Relaxed point defects in Sc2Pd3Ga (P-3m1)

Each is one defect in a periodic cell, named by the atoms that it adds and removes. Nearby atoms may have rearranged, and its site needn't be the most stable one. Unless it was free, the lattice is the bulk crystal's, which may come from another functional.

One interstitial Cl atom (ClGa16Pd48Sc32), relaxed in r2SCAN with the lattice free:
97
Lattice="-4.5155 -7.845 0.0133 -9.3995 0.213 -0.0481 -14.0344 -7.5253 -21.8881" pbc="T T T"
Sc -21.11 -11.28 -21.842
Pd -25.569 -13.95 -21.117
Pd -18.688 -9.996 -20.969
Pd -23.507 -9.895 -20.988
Pd -21.467 -13.803 -20.203
Sc -21.042 -8.691 -19.995
Sc -16.377 -8.728 -19.857
Sc -23.643 -12.443 -19.82
Sc -18.653 -12.687 -19.691
Pd -21.141 -11.205 -19.067
Pd -13.919 -7.58 -19.109
Pd -18.901 -7.421 -19.058
Pd -16.514 -11.253 -18.974
Ga -18.727 -10.01 -18.35
Ga -21.078 -6.153 -18.355
Ga -23.307 -9.925 -18.326
Ga -15.976 -6.417 -17.983
Pd -22.727 -12.988 -17.282
Pd -20.803 -8.825 -17.286
Pd -18.144 -13.089 -17.078
Pd -15.907 -8.995 -17.111
Sc -15.677 -11.8 -16.392
Sc -20.429 -11.576 -16.438
Sc -18.323 -7.785 -16.376
Sc -13.673 -7.789 -16.209
Pd -17.955 -10.505 -15.877
Pd -13.318 -10.584 -15.8
Pd -11.133 -6.594 -15.762
Pd -15.995 -6.406 -15.499
Ga -18.541 -4.938 -14.662
Ga -20.947 -8.774 -14.58
Ga -16.269 -8.869 -14.491
Ga -13.996 -4.948 -14.514
Pd -21.024 -11.367 -13.716
Pd -18.816 -7.382 -13.681
Pd -16.375 -11.412 -13.647
Pd -14.133 -7.502 -13.548
Sc -13.941 -10.239 -13.077
Sc -18.643 -10.088 -13.084
Sc -11.697 -6.264 -13.036
Sc -16.413 -6.19 -12.866
Pd -11.678 -8.891 -11.895
Pd -9.393 -5.016 -11.877
Pd -14.091 -4.877 -11.902
Pd -16.357 -8.825 -11.822
Sc -11.545 -11.55 -10.983
Sc -16.182 -11.482 -10.968
Sc -9.315 -7.71 -10.928
Sc -13.955 -7.645 -10.916
Pd -18.542 -10.156 -10.126
Pd -16.294 -6.257 -10.061
Pd -13.819 -10.303 -9.998
Pd -11.591 -6.332 -10.031
Sc -13.969 -4.947 -9.101
Sc -16.255 -8.892 -8.862
Sc -9.289 -5.085 -8.868
Sc -11.557 -8.954 -8.819
Pd -6.85 -3.848 -8.365
Pd -11.571 -3.753 -8.274
Pd -9.121 -7.783 -8.249
Pd -13.873 -7.615 -8.228
Ga -18.628 -10.113 -7.457
Ga -13.952 -10.206 -7.361
Ga -6.984 -6.402 -7.398
Ga -11.85 -6.193 -7.288
Pd -14.379 -4.733 -6.471
Pd -12.175 -8.612 -6.097
Pd -16.943 -8.475 -6.066
Pd -9.856 -4.752 -6.141
Sc -7.31 -3.566 -5.706
Sc -12.061 -3.345 -5.575
Sc -14.464 -7.408 -5.507
Sc -9.822 -7.389 -5.507
Pd -7.348 -6.109 -4.818
Pd -5.081 -2.352 -4.807
Pd -12.176 -5.99 -4.651
Pd -9.569 -2.312 -4.668
Ga -5.019 -4.927 -3.942
Ga -9.292 -4.984 -3.6
Ga -7.072 -1.211 -3.631
Ga -11.643 -1.124 -3.605
Pd -8.973 -7.94 -2.932
Pd -13.752 -7.783 -2.875
Pd -11.463 -3.712 -2.9
Pd -7.058 -3.766 -2.799
Sc -6.84 -6.504 -2.195
Sc -11.241 -6.541 -2.123
Sc -4.595 -2.621 -2.06
Sc -9.331 -2.447 -1.956
Pd -4.02 -5.393 -1.725
Pd -6.868 -1.242 -0.968
Pd -2.281 -1.351 -0.939
Pd -9.311 -5.035 -0.821
Sc -9.258 0.148 -0.114
Sc -9.087 -7.734 -0.015
Cl -5.713 -5.825 -0.007
Sc -2.37 -3.941 0.003
